Relaxed point defects in Ca2CuZn2As3 (P63/mmc)

Each is one defect in a periodic cell, named by the atoms that it adds and removes. Nearby atoms may have rearranged, and its site needn't be the most stable one. Unless it was free, the lattice is the bulk crystal's, which may come from another functional.

One As vacancy (As41Ca28Cu14Zn28, charge -1), relaxed in r2SCAN:
111
Lattice="8.3068 7.1939 0 10.3835 -3.597 0 2.0767 3.597 -21.8726" pbc="T T T"
Zn 10.5 1.387 -20.999
Zn 12.368 4.574 -20.991
Zn 14.524 8.261 -20.956
Zn 8.333 4.79 -20.94
Zn 16.709 4.81 -20.938
Zn 10.437 8.393 -20.939
Zn 3.821 4.986 -20.541
As 8.32 2.351 -20.224
As 14.522 5.841 -20.243
As 6.328 6.038 -20.208
As 10.41 5.973 -20.225
As 18.773 6.125 -20.236
As 12.519 9.516 -20.209
Ca 6.192 3.625 -18.465
Ca 16.615 7.17 -18.45
Ca 12.548 -0.014 -18.418
Ca 14.573 3.524 -18.432
Ca 10.361 3.608 -18.434
Ca 8.344 7.217 -18.442
Ca 12.489 7.162 -18.448
As 10.409 1.197 -16.467
Cu 8.306 2.396 -16.466
Cu 12.468 2.389 -16.462
As 12.478 4.768 -16.464
Cu 14.54 5.981 -16.458
Cu 18.702 6.002 -16.457
As 6.251 1.184 -16.427
Cu 4.168 2.392 -16.428
As 4.177 4.782 -16.374
As 8.323 4.788 -16.437
As 16.637 4.788 -16.423
Cu 6.238 5.993 -16.44
Cu 10.393 5.991 -16.446
As 10.408 8.383 -16.414
Ca 8.311 -0.005 -14.467
Ca 12.471 -0.008 -14.453
Ca 6.245 3.589 -14.452
Ca 10.384 3.592 -14.462
Ca 14.552 3.592 -14.453
Ca 8.314 7.191 -14.461
Ca 12.473 7.19 -14.46
As 4.161 2.395 -12.624
As 8.319 2.393 -12.631
As 12.47 2.397 -12.636
As 6.242 5.989 -12.626
As 10.395 5.992 -12.635
As 14.546 5.992 -12.629
As 18.698 5.991 -12.632
Zn 6.245 1.195 -11.874
Zn 10.407 1.191 -11.878
Zn 14.552 1.196 -11.873
Zn 8.33 4.792 -11.872
Zn 12.479 4.791 -11.874
Zn 16.632 4.789 -11.874
Zn 10.399 8.39 -11.875
Zn 10.375 -1.201 -10.023
Zn 4.138 2.396 -10.024
Zn 8.295 2.401 -10.027
Zn 12.445 2.398 -10.032
Zn 6.222 5.993 -10.028
Zn 10.374 6.001 -10.03
Zn 14.522 5.997 -10.018
As 2.074 1.197 -9.269
As 6.228 1.199 -9.272
As 10.38 1.198 -9.276
As 14.533 1.199 -9.271
As 8.309 4.795 -9.271
As 12.456 4.793 -9.272
As 16.61 4.794 -9.273
Ca 8.305 -0.003 -7.435
Ca 12.46 0.004 -7.433
Ca 6.229 3.598 -7.433
Ca 10.386 3.594 -7.431
Ca 14.538 3.596 -7.431
Ca 8.302 7.193 -7.433
Ca 12.463 7.191 -7.43
As 10.375 -1.196 -5.489
Cu 2.079 1.197 -5.456
As 4.143 2.399 -5.458
As 8.295 2.402 -5.475
As 12.452 2.4 -5.465
As 16.606 2.401 -5.463
As 10.375 6.002 -5.458
As 14.524 6 -5.462
Cu 6.232 1.194 -5.446
Cu 10.387 1.197 -5.439
Cu 14.54 1.193 -5.441
Cu 8.31 4.795 -5.446
Cu 12.464 4.794 -5.44
Cu 16.616 4.791 -5.438
Ca 8.299 0.001 -3.471
Ca 10.37 3.613 -3.462
Ca 14.523 3.595 -3.457
Ca 4.105 0.029 -3.414
Ca 12.441 -0.022 -3.437
Ca 6.224 3.599 -3.447
Ca 8.322 7.226 -3.439
As 8.313 -2.367 -1.701
As 6.201 1.198 -1.666
As 10.352 1.19 -1.722
As 14.529 1.202 -1.669
As 8.301 4.815 -1.668
As 12.433 4.803 -1.674
As 1.963 1.267 -1.537
Zn 6.208 -1.217 -0.942
Zn 4.07 2.372 -0.86
Zn 8.298 2.414 -0.941
Zn 12.405 2.381 -0.943
Zn 16.592 2.438 -0.939
Zn 10.371 6.076 -0.862
Zn 10.293 -1.139 -0.53

One interstitial As atom (As43Ca28Cu14Zn28, charge +1), loosely relaxed in r2SCAN:
113
Lattice="8.3068 7.1939 0 10.3835 -3.597 0 2.0767 3.597 -21.8726" pbc="T T T"
Zn 16.529 4.786 -21.071
Zn 12.452 4.851 -21.057
Zn 10.346 8.17 -21.059
Zn 14.602 8.297 -21.054
Zn 10.214 1.356 -21
Zn 8.308 4.793 -20.988
Zn 4.392 4.925 -21.04
As 12.446 -0.014 -20.815
As 8.212 2.412 -20.18
As 12.484 2.498 -20.174
As 10.374 5.934 -20.172
As 14.53 5.934 -20.208
As 18.57 6.004 -20.194
As 6.329 6.054 -20.164
As 12.593 9.58 -20.22
Ca 12.464 7.185 -18.355
Ca 6.218 3.638 -18.306
Ca 10.361 3.576 -18.318
Ca 14.557 3.601 -18.328
Ca 8.328 7.214 -18.308
Ca 16.58 7.219 -18.327
Ca 12.463 0.015 -18.113
As 6.226 1.199 -16.382
As 8.308 4.801 -16.374
As 12.46 4.8 -16.387
As 16.611 4.803 -16.376
Cu 10.377 5.997 -16.362
Cu 14.519 6.001 -16.359
As 10.389 8.383 -16.354
As 10.367 1.208 -16.337
Cu 4.153 2.398 -16.322
Cu 8.283 2.411 -16.348
Cu 12.448 2.42 -16.318
As 4.167 4.806 -16.331
Cu 6.226 6.013 -16.343
Cu 18.668 6 -16.318
Ca 8.289 0.006 -14.376
Ca 12.455 0.004 -14.359
Ca 6.227 3.603 -14.368
Ca 10.371 3.606 -14.373
Ca 14.534 3.608 -14.373
Ca 8.303 7.192 -14.373
Ca 12.455 7.189 -14.377
As 4.156 2.395 -12.59
As 8.306 2.403 -12.587
As 12.457 2.401 -12.592
As 6.231 6 -12.588
As 10.384 5.996 -12.586
As 14.534 5.995 -12.587
As 18.688 5.994 -12.594
Zn 6.245 1.195 -11.836
Zn 10.389 1.193 -11.839
Zn 14.543 1.199 -11.84
Zn 8.319 4.798 -11.828
Zn 12.47 4.792 -11.831
Zn 16.625 4.801 -11.834
Zn 10.39 8.394 -11.839
Zn 10.379 -1.202 -10
Zn 4.145 2.395 -10
Zn 8.298 2.403 -9.997
Zn 12.447 2.396 -10.001
Zn 6.224 5.993 -10.001
Zn 10.374 5.999 -9.995
Zn 14.528 5.995 -9.992
As 2.078 1.198 -9.252
As 6.233 1.197 -9.252
As 10.384 1.195 -9.256
As 14.537 1.197 -9.258
As 12.46 4.793 -9.251
As 16.617 4.793 -9.252
As 8.309 4.796 -9.246
Ca 8.317 -0.007 -7.474
Ca 12.47 -0.003 -7.471
Ca 6.236 3.597 -7.473
Ca 10.391 3.591 -7.47
Ca 14.546 3.591 -7.472
Ca 8.316 7.191 -7.464
Ca 12.465 7.191 -7.472
As 10.386 -1.205 -5.479
Cu 2.091 1.19 -5.496
Cu 6.247 1.191 -5.524
Cu 10.398 1.187 -5.51
Cu 14.555 1.191 -5.504
As 4.157 2.395 -5.499
As 8.31 2.394 -5.499
As 12.462 2.395 -5.501
As 16.62 2.396 -5.477
Cu 8.322 4.787 -5.501
Cu 12.473 4.787 -5.513
Cu 16.631 4.786 -5.501
As 10.384 5.994 -5.474
As 14.539 5.993 -5.502
Ca 4.172 -0.003 -3.551
Ca 8.298 -0.003 -3.555
Ca 12.473 -0.004 -3.561
Ca 6.24 3.575 -3.553
Ca 10.389 3.584 -3.554
Ca 14.538 3.6 -3.56
Ca 8.311 7.193 -3.518
As 14.524 1.193 -1.753
As 8.273 -2.375 -1.7
As 2.123 1.216 -1.712
As 6.227 1.186 -1.698
As 10.386 1.198 -1.74
As 8.299 4.752 -1.709
As 12.461 4.766 -1.74
Zn 6.17 -1.197 -0.978
Zn 10.388 -1.188 -1.016
Zn 8.296 2.348 -0.977
Zn 4.193 2.427 -0.979
Zn 12.445 2.374 -0.968
Zn 16.567 2.397 -1.016
Zn 10.395 5.987 -0.998

One interstitial As atom (As43Ca28Cu14Zn28, charge +3), relaxed in r2SCAN:
113
Lattice="8.3068 7.1939 0 10.3835 -3.597 0 2.0767 3.597 -21.8726" pbc="T T T"
Zn 12.492 4.828 -21.012
Zn 16.573 4.798 -21.01
Zn 14.567 8.339 -20.993
Zn 8.326 4.793 -20.949
Zn 10.225 1.285 -20.801
Zn 4.354 4.88 -20.835
Zn 10.402 8.211 -20.831
As 12.476 2.378 -20.263
As 14.534 5.979 -20.187
As 18.699 6.003 -20.25
As 12.469 9.6 -20.25
As 8.211 2.426 -20.136
As 10.406 5.9 -20.131
As 6.326 6.057 -20.122
Ca 12.459 -0.005 -18.281
Ca 6.222 3.623 -18.26
Ca 10.356 3.578 -18.264
Ca 14.553 3.612 -18.293
Ca 8.331 7.188 -18.261
Ca 12.466 7.173 -18.291
Ca 16.581 7.198 -18.29
As 6.219 1.199 -16.393
As 10.378 1.191 -16.399
Cu 12.441 2.4 -16.352
As 4.145 4.799 -16.397
As 8.303 4.795 -16.37
As 12.458 4.786 -16.402
As 16.615 4.8 -16.398
As 10.386 8.393 -16.398
Cu 4.136 2.405 -16.348
Cu 8.285 2.402 -16.333
Cu 6.213 6.007 -16.337
Cu 10.374 5.997 -16.336
Cu 14.518 5.998 -16.34
Cu 18.677 5.998 -16.349
Ca 8.297 -0.001 -14.372
Ca 12.449 0.002 -14.372
Ca 6.217 3.602 -14.366
Ca 10.374 3.595 -14.368
Ca 14.525 3.598 -14.368
Ca 8.298 7.196 -14.367
Ca 12.452 7.198 -14.369
As 4.149 2.398 -12.608
As 8.304 2.4 -12.611
As 12.455 2.395 -12.604
As 6.227 5.999 -12.609
As 10.384 5.995 -12.611
As 14.532 5.994 -12.607
As 18.687 5.996 -12.609
Zn 6.24 1.196 -11.869
Zn 10.385 1.193 -11.859
Zn 14.543 1.198 -11.857
Zn 8.318 4.798 -11.864
Zn 12.468 4.79 -11.857
Zn 16.622 4.8 -11.86
Zn 10.386 8.392 -11.862
Zn 10.381 -1.2 -10.02
Zn 4.146 2.39 -10.022
Zn 8.301 2.402 -10.025
Zn 12.451 2.396 -10.018
Zn 6.226 5.995 -10.024
Zn 10.386 5.999 -10.024
Zn 14.527 5.997 -10.012
As 2.081 1.196 -9.271
As 6.238 1.199 -9.272
As 10.385 1.197 -9.27
As 14.542 1.192 -9.272
As 8.315 4.797 -9.277
As 12.466 4.792 -9.268
As 16.618 4.795 -9.273
Ca 8.317 -0.005 -7.509
Ca 12.471 -0.004 -7.514
Ca 6.245 3.593 -7.512
Ca 10.395 3.598 -7.513
Ca 14.553 3.59 -7.514
Ca 8.32 7.19 -7.511
Ca 12.473 7.193 -7.507
As 10.382 -1.2 -5.482
Cu 2.092 1.195 -5.531
Cu 6.25 1.194 -5.535
Cu 10.394 1.198 -5.543
Cu 14.556 1.184 -5.542
As 4.154 2.391 -5.475
As 8.311 2.406 -5.475
As 12.466 2.398 -5.507
As 16.623 2.393 -5.484
Cu 8.328 4.791 -5.531
Cu 12.486 4.791 -5.545
Cu 16.632 4.787 -5.53
As 10.393 6.002 -5.486
As 14.552 5.992 -5.476
Ca 4.187 -0.012 -3.583
Ca 8.305 0.024 -3.584
Ca 12.432 0.007 -3.618
Ca 6.216 3.581 -3.583
Ca 10.417 3.627 -3.615
Ca 14.546 3.558 -3.613
Ca 8.311 7.193 -3.609
As 14.43 1.117 -1.741
As 6.232 1.216 -1.68
As 10.356 1.322 -1.742
As 12.571 4.774 -1.724
As 8.309 -2.425 -1.608
As 2.053 1.181 -1.627
As 8.298 4.822 -1.627
Zn 10.37 -0.972 -1.035
Zn 16.406 2.266 -1.015
Zn 10.548 5.892 -1.019
Zn 12.447 2.408 -0.909
Zn 6.208 -1.137 -0.849
Zn 4.189 2.379 -0.831
Zn 8.264 2.384 -0.843
As 10.364 -3.568 -0.06

One interstitial As atom (As43Ca28Cu14Zn28, charge -1), loosely relaxed in r2SCAN:
113
Lattice="8.3068 7.1939 0 10.3835 -3.597 0 2.0767 3.597 -21.8726" pbc="T T T"
Zn 10.421 1.217 -20.867
Zn 4.179 4.793 -20.867
Zn 8.335 4.802 -20.938
Zn 12.471 4.809 -20.91
Zn 16.641 4.8 -20.913
Zn 10.398 8.413 -20.868
Zn 14.571 8.419 -20.902
As 6.254 5.993 -20.153
As 10.383 6.012 -20.15
As 14.551 6.011 -20.162
As 8.337 2.423 -20.144
As 12.488 2.411 -20.113
As 18.703 6.017 -20.112
As 12.47 9.598 -20.111
Ca 12.471 0.016 -18.351
Ca 6.249 3.611 -18.367
Ca 10.396 3.621 -18.364
Ca 14.559 3.623 -18.375
Ca 8.308 7.206 -18.367
Ca 12.474 7.197 -18.375
Ca 16.611 7.211 -18.376
As 6.247 1.213 -16.42
As 10.399 1.217 -16.411
Cu 4.159 2.417 -16.419
Cu 8.31 2.421 -16.417
Cu 12.468 2.42 -16.415
As 4.173 4.811 -16.413
As 8.323 4.809 -16.413
As 12.477 4.811 -16.414
As 16.628 4.813 -16.418
Cu 6.234 6.017 -16.41
Cu 10.388 6.017 -16.411
Cu 14.541 6.018 -16.412
Cu 18.695 6.018 -16.417
As 10.402 8.407 -16.414
Ca 8.323 0.025 -14.464
Ca 12.483 0.024 -14.457
Ca 6.234 3.609 -14.46
Ca 10.397 3.602 -14.454
Ca 14.54 3.616 -14.455
Ca 8.32 7.211 -14.475
Ca 12.479 7.209 -14.462
As 4.178 2.394 -12.675
As 8.306 2.418 -12.678
As 12.482 2.411 -12.676
As 6.249 6.019 -12.709
As 10.398 6.002 -12.707
As 14.575 6.025 -12.685
As 18.722 6.004 -12.709
Zn 8.326 4.819 -11.95
Zn 16.659 4.814 -11.951
Zn 10.414 8.391 -11.95
Zn 6.257 1.21 -11.886
Zn 10.399 1.209 -11.933
Zn 14.57 1.2 -11.923
Zn 12.506 4.816 -11.936
Zn 10.421 -1.179 -10.125
Zn 4.18 2.386 -10.081
Zn 8.28 2.403 -10.086
Zn 6.209 6.032 -10.125
Zn 10.378 5.963 -10.126
Zn 14.553 6.034 -10.088
Zn 12.469 2.406 -10.042
As 2.101 1.14 -9.369
As 10.384 1.205 -9.398
As 14.567 1.196 -9.386
As 8.258 4.825 -9.367
As 12.484 4.817 -9.399
As 16.678 4.843 -9.365
As 6.248 1.202 -9.272
Ca 12.489 -0.19 -7.598
Ca 10.233 3.689 -7.611
Ca 14.719 3.704 -7.598
Ca 6.177 3.626 -7.457
Ca 12.496 7.113 -7.454
Ca 8.329 7.194 -7.481
Ca 8.398 0.055 -7.448
As 12.481 2.398 -6.66
As 10.455 -1.172 -5.477
Cu 2.125 1.133 -5.476
Cu 6.255 1.193 -5.476
Cu 10.564 1.299 -5.476
Cu 14.416 1.278 -5.48
As 4.153 2.409 -5.478
As 8.341 2.409 -5.479
As 16.592 2.429 -5.478
Cu 12.481 4.61 -5.477
Cu 8.279 4.807 -5.477
Cu 16.691 4.837 -5.478
As 10.4 5.945 -5.478
As 14.554 5.972 -5.478
As 12.481 2.399 -4.292
Ca 4.187 -0.078 -3.501
Ca 8.398 0.053 -3.508
Ca 6.177 3.628 -3.497
Ca 8.331 7.195 -3.471
Ca 12.491 -0.196 -3.357
Ca 14.718 3.703 -3.364
Ca 10.23 3.691 -3.347
As 6.251 1.203 -1.681
As 8.375 -2.352 -1.584
As 2.104 1.146 -1.583
As 10.386 1.199 -1.568
As 14.564 1.199 -1.573
As 8.256 4.826 -1.579
As 12.479 4.826 -1.561
Zn 6.248 -1.159 -0.872
Zn 4.184 2.387 -0.874
Zn 8.29 2.398 -0.873
Zn 12.461 2.414 -0.92
Zn 10.424 -1.181 -0.819
Zn 16.589 2.437 -0.822
Zn 10.376 5.974 -0.819

One interstitial As atom (As43Ca28Cu14Zn28, charge -3), loosely relaxed in r2SCAN:
113
Lattice="8.3068 7.1939 0 10.3835 -3.597 0 2.0767 3.597 -21.8726" pbc="T T T"
Zn 8.308 4.846 -20.984
Zn 10.46 1.263 -20.928
Zn 12.424 4.799 -20.882
Zn 16.514 4.807 -20.924
Zn 14.405 8.52 -20.792
Zn 10.509 8.63 -20.632
Zn 4.105 4.714 -20.495
As 6.168 5.984 -20.303
As 10.351 6.143 -20.296
As 8.301 2.453 -20.208
As 14.482 6.037 -20.176
As 18.54 5.998 -20.194
As 12.403 2.544 -19.903
As 4.272 2.366 -19.413
Ca 12.324 0.057 -18.371
Ca 14.544 3.64 -18.352
Ca 10.297 3.695 -18.358
Ca 8.263 7.246 -18.416
Ca 16.562 7.249 -18.381
Ca 6.383 3.716 -18.305
Ca 12.427 7.032 -18.304
Cu 4.178 2.398 -16.77
Cu 12.439 2.431 -16.503
As 10.366 1.221 -16.351
As 16.611 4.814 -16.366
Cu 6.216 6.034 -16.363
Cu 18.662 6.022 -16.391
As 6.262 1.2 -16.274
Cu 8.297 2.425 -16.333
As 4.157 4.823 -16.327
As 8.312 4.832 -16.326
As 12.451 4.82 -16.291
Cu 10.359 6.033 -16.34
Cu 14.532 6.014 -16.345
As 10.363 8.415 -16.342
Ca 12.511 0.009 -14.484
Ca 8.311 0.013 -14.392
Ca 6.169 3.584 -14.445
Ca 10.403 3.593 -14.415
Ca 14.51 3.596 -14.417
Ca 8.298 7.229 -14.409
Ca 12.465 7.272 -14.44
As 4.152 2.412 -12.585
As 8.307 2.414 -12.602
As 12.461 2.398 -12.596
As 6.231 6.001 -12.615
As 10.396 6.005 -12.623
As 14.537 6 -12.598
As 18.701 6.015 -12.608
Zn 8.325 4.808 -11.874
Zn 12.478 4.794 -11.851
Zn 16.629 4.803 -11.854
Zn 10.391 8.399 -11.867
Zn 6.245 1.2 -11.849
Zn 10.393 1.209 -11.841
Zn 14.547 1.21 -11.839
Zn 10.372 -1.205 -10.017
Zn 4.142 2.387 -9.993
Zn 8.294 2.399 -10.016
Zn 12.444 2.39 -10
Zn 6.223 5.986 -10.025
Zn 10.377 5.986 -10.038
Zn 14.526 5.987 -10.004
As 2.064 1.181 -9.282
As 6.228 1.187 -9.265
As 10.384 1.19 -9.259
As 14.537 1.188 -9.261
As 8.311 4.801 -9.281
As 12.453 4.785 -9.261
As 16.624 4.777 -9.268
Ca 8.318 -0.027 -7.476
Ca 14.553 3.582 -7.475
Ca 12.461 -0.08 -7.431
Ca 6.284 3.602 -7.447
Ca 10.337 3.608 -7.431
Ca 8.366 7.16 -7.363
Ca 12.402 7.198 -7.43
As 8.306 2.347 -5.553
As 4.182 2.389 -5.647
As 12.462 2.387 -5.551
As 14.554 5.955 -5.551
As 10.382 -1.216 -5.518
Cu 6.251 1.156 -5.543
Cu 10.385 1.17 -5.526
Cu 14.55 1.184 -5.547
As 16.599 2.389 -5.515
Cu 12.475 4.762 -5.514
Cu 16.63 4.777 -5.503
As 10.388 5.959 -5.529
Cu 8.307 4.738 -5.203
Cu 2.135 1.191 -5.091
Ca 4.327 -0.14 -3.577
Ca 12.47 0.159 -3.56
Ca 6.08 3.493 -3.562
Ca 8.312 -0.021 -3.48
Ca 10.455 3.491 -3.515
Ca 14.533 3.574 -3.467
Ca 8.193 7.184 -3.479
As 2.247 1.25 -2.432
As 8.236 4.621 -2.161
As 6.223 1.195 -1.692
As 14.522 1.189 -1.658
As 8.195 -2.387 -1.641
As 10.392 1.084 -1.606
As 12.405 4.764 -1.567
Zn 10.34 5.997 -1.498
Zn 10.54 -1.433 -1.214
Zn 4.037 2.323 -1.087
Zn 16.708 2.322 -0.951
Zn 8.311 2.435 -1.018
Zn 6.149 -1.182 -0.946
Zn 12.428 2.342 -0.889
As 0.596 -0.1 -0.064

One interstitial As atom (As43Ca28Cu14Zn28, charge +2, atomic moments summing to 0.5 μB), loosely relaxed in r2SCAN:
113
Lattice="8.3068 7.1939 0 10.3835 -3.597 0 2.0767 3.597 -21.8726" pbc="T T T"
Zn 8.327 4.831 -20.917
Zn 16.568 4.817 -20.913
Zn 12.479 4.907 -20.88
Zn 10.423 8.355 -20.894
Zn 14.599 8.402 -20.925
Zn 4.243 4.845 -20.784
Zn 10.373 1.271 -20.746
As 10.38 6.005 -20.151
As 14.549 6.039 -20.154
As 18.681 6.006 -20.243
As 12.499 9.606 -20.222
As 8.297 2.451 -20.132
As 12.492 2.506 -20.126
As 6.275 6.046 -20.125
Ca 12.474 0.01 -18.329
Ca 6.232 3.62 -18.293
Ca 10.377 3.654 -18.285
Ca 14.557 3.662 -18.282
Ca 8.324 7.227 -18.295
Ca 12.467 7.227 -18.307
Ca 16.608 7.22 -18.303
As 6.235 1.228 -16.378
As 10.392 1.225 -16.408
Cu 8.301 2.431 -16.351
Cu 12.455 2.431 -16.383
As 4.157 4.824 -16.4
As 8.313 4.826 -16.374
As 12.468 4.828 -16.371
As 16.626 4.826 -16.378
Cu 6.222 6.029 -16.352
Cu 18.688 6.033 -16.362
As 10.392 8.424 -16.392
Cu 4.147 2.435 -16.348
Cu 10.38 6.032 -16.342
Cu 14.534 6.032 -16.339
Ca 8.309 0.027 -14.386
Ca 12.457 0.033 -14.393
Ca 6.235 3.623 -14.385
Ca 10.389 3.616 -14.389
Ca 14.528 3.615 -14.386
Ca 8.305 7.217 -14.385
Ca 12.459 7.218 -14.384
As 4.159 2.419 -12.621
As 8.315 2.414 -12.611
As 12.462 2.415 -12.607
As 6.233 6.013 -12.613
As 10.389 6.013 -12.616
As 14.541 6.01 -12.618
As 18.698 6.012 -12.618
Zn 6.243 1.208 -11.871
Zn 10.406 1.209 -11.867
Zn 14.544 1.214 -11.866
Zn 8.325 4.811 -11.868
Zn 12.471 4.806 -11.865
Zn 16.628 4.812 -11.868
Zn 10.404 8.411 -11.867
Zn 10.367 -1.225 -10.043
Zn 4.143 2.373 -10.041
Zn 8.304 2.374 -10.034
Zn 12.445 2.376 -10.003
Zn 6.223 5.977 -10.038
Zn 10.367 5.966 -10.038
Zn 14.523 5.977 -10.038
As 2.074 1.172 -9.283
As 6.228 1.174 -9.281
As 10.38 1.169 -9.272
As 14.537 1.171 -9.279
As 8.304 4.771 -9.274
As 12.459 4.774 -9.276
As 16.609 4.773 -9.279
Ca 8.308 -0.032 -7.502
Ca 12.462 -0.041 -7.509
Ca 6.233 3.56 -7.508
Ca 10.385 3.566 -7.509
Ca 14.544 3.561 -7.507
Ca 8.309 7.167 -7.511
Ca 12.465 7.168 -7.506
As 10.373 -1.235 -5.497
Cu 14.539 1.14 -5.532
Cu 2.083 1.152 -5.524
Cu 6.237 1.159 -5.521
Cu 10.386 1.162 -5.534
As 4.143 2.351 -5.477
As 8.301 2.365 -5.491
As 12.454 2.358 -5.503
As 16.602 2.352 -5.507
Cu 8.312 4.75 -5.542
Cu 12.475 4.754 -5.538
Cu 16.615 4.751 -5.519
As 10.385 5.957 -5.511
As 14.539 5.958 -5.475
Ca 4.177 -0.074 -3.564
Ca 8.309 0.006 -3.558
Ca 12.417 -0.042 -3.587
Ca 6.212 3.549 -3.557
Ca 14.524 3.502 -3.593
Ca 10.406 3.602 -3.586
Ca 8.296 7.115 -3.641
As 8.227 -2.411 -1.701
As 2.063 1.136 -1.667
As 14.416 1.096 -1.72
As 6.184 1.196 -1.677
As 10.379 1.304 -1.717
As 8.308 4.678 -1.696
As 12.578 4.749 -1.688
Zn 16.465 2.095 -0.917
Zn 8.259 2.329 -0.867
Zn 12.465 2.4 -0.869
Zn 10.493 5.809 -0.939
Zn 6.181 -1.136 -0.8
Zn 10.446 -0.861 -0.79
Zn 4.188 2.382 -0.794
As 10.263 -3.387 -0.618

One interstitial As atom (As43Ca28Cu14Zn28, charge -2, atomic moments summing to 0.5 μB), loosely relaxed in r2SCAN:
113
Lattice="8.3068 7.1939 0 10.3835 -3.597 0 2.0767 3.597 -21.8726" pbc="T T T"
As 2.874 3.364 -21.819
Zn 8.317 4.844 -20.996
Zn 16.535 4.835 -20.97
Zn 10.444 1.249 -20.929
Zn 12.444 4.878 -20.926
Zn 14.446 8.518 -20.803
Zn 10.463 8.56 -20.601
Zn 4.171 4.804 -20.49
As 6.217 6.023 -20.287
As 10.354 6.127 -20.278
As 8.325 2.464 -20.194
As 18.571 6.013 -20.198
As 14.506 6.05 -20.176
As 12.425 2.563 -20.07
As 4.265 2.387 -19.462
Ca 12.337 0.1 -18.351
Ca 10.346 3.688 -18.367
Ca 14.528 3.653 -18.353
Ca 8.27 7.26 -18.388
Ca 16.571 7.253 -18.374
Ca 6.387 3.724 -18.295
Ca 12.439 7.06 -18.297
Cu 4.161 2.425 -16.726
As 10.368 1.24 -16.362
Cu 12.441 2.441 -16.407
As 16.607 4.831 -16.372
Cu 18.661 6.041 -16.382
Cu 6.212 6.05 -16.36
As 10.36 8.43 -16.352
As 6.252 1.22 -16.318
Cu 8.298 2.441 -16.336
As 4.151 4.842 -16.335
As 8.314 4.846 -16.341
As 12.449 4.825 -16.319
Cu 10.36 6.046 -16.344
Cu 14.527 6.027 -16.346
Ca 12.499 0.01 -14.458
Ca 8.299 0.025 -14.394
Ca 6.168 3.601 -14.44
Ca 10.382 3.614 -14.401
Ca 14.516 3.615 -14.4
Ca 8.292 7.239 -14.404
Ca 12.456 7.279 -14.437
As 4.147 2.416 -12.589
As 8.293 2.422 -12.607
As 12.453 2.405 -12.598
As 6.225 6.01 -12.615
As 10.384 6.015 -12.625
As 14.526 6.011 -12.604
As 18.69 6.024 -12.609
Zn 8.315 4.813 -11.873
Zn 12.463 4.804 -11.852
Zn 16.62 4.813 -11.853
Zn 10.382 8.404 -11.866
Zn 6.239 1.207 -11.848
Zn 10.376 1.22 -11.843
Zn 14.544 1.213 -11.838
Zn 10.36 -1.21 -10.016
Zn 4.135 2.378 -9.997
Zn 8.281 2.391 -10.014
Zn 12.439 2.384 -10.002
Zn 6.212 5.976 -10.021
Zn 10.364 5.976 -10.037
Zn 14.518 5.981 -10.006
As 2.055 1.174 -9.284
As 6.217 1.178 -9.262
As 10.375 1.185 -9.262
As 14.527 1.176 -9.26
As 8.299 4.789 -9.282
As 12.444 4.781 -9.265
As 16.612 4.768 -9.27
Ca 8.308 -0.033 -7.482
Ca 6.268 3.587 -7.45
Ca 14.539 3.572 -7.479
Ca 12.453 -0.086 -7.437
Ca 10.336 3.598 -7.44
Ca 8.353 7.149 -7.385
Ca 12.397 7.188 -7.431
As 8.3 2.337 -5.555
As 4.162 2.371 -5.596
As 10.368 -1.224 -5.527
Cu 6.244 1.146 -5.541
Cu 10.382 1.16 -5.536
Cu 14.542 1.168 -5.545
As 12.459 2.374 -5.541
As 16.59 2.375 -5.527
Cu 12.469 4.753 -5.512
Cu 16.615 4.765 -5.524
As 14.542 5.948 -5.531
As 10.383 5.951 -5.524
Cu 8.304 4.731 -5.25
Cu 2.105 1.174 -5.116
Ca 4.297 -0.115 -3.568
Ca 12.456 0.121 -3.559
Ca 6.102 3.488 -3.576
Ca 8.322 -0.037 -3.492
Ca 10.442 3.478 -3.539
Ca 14.543 3.556 -3.484
Ca 8.187 7.189 -3.535
As 2.172 1.221 -2.32
As 8.24 4.643 -2.153
As 6.23 1.181 -1.695
As 14.526 1.169 -1.677
As 8.256 -2.427 -1.643
As 10.379 1.102 -1.636
As 12.461 4.749 -1.565
Zn 10.371 5.911 -1.547
Zn 4.039 2.306 -1.078
Zn 10.503 -1.413 -1.013
Zn 16.706 2.293 -0.972
Zn 8.311 2.443 -1.019
Zn 6.209 -1.19 -0.923
Zn 12.425 2.329 -0.911
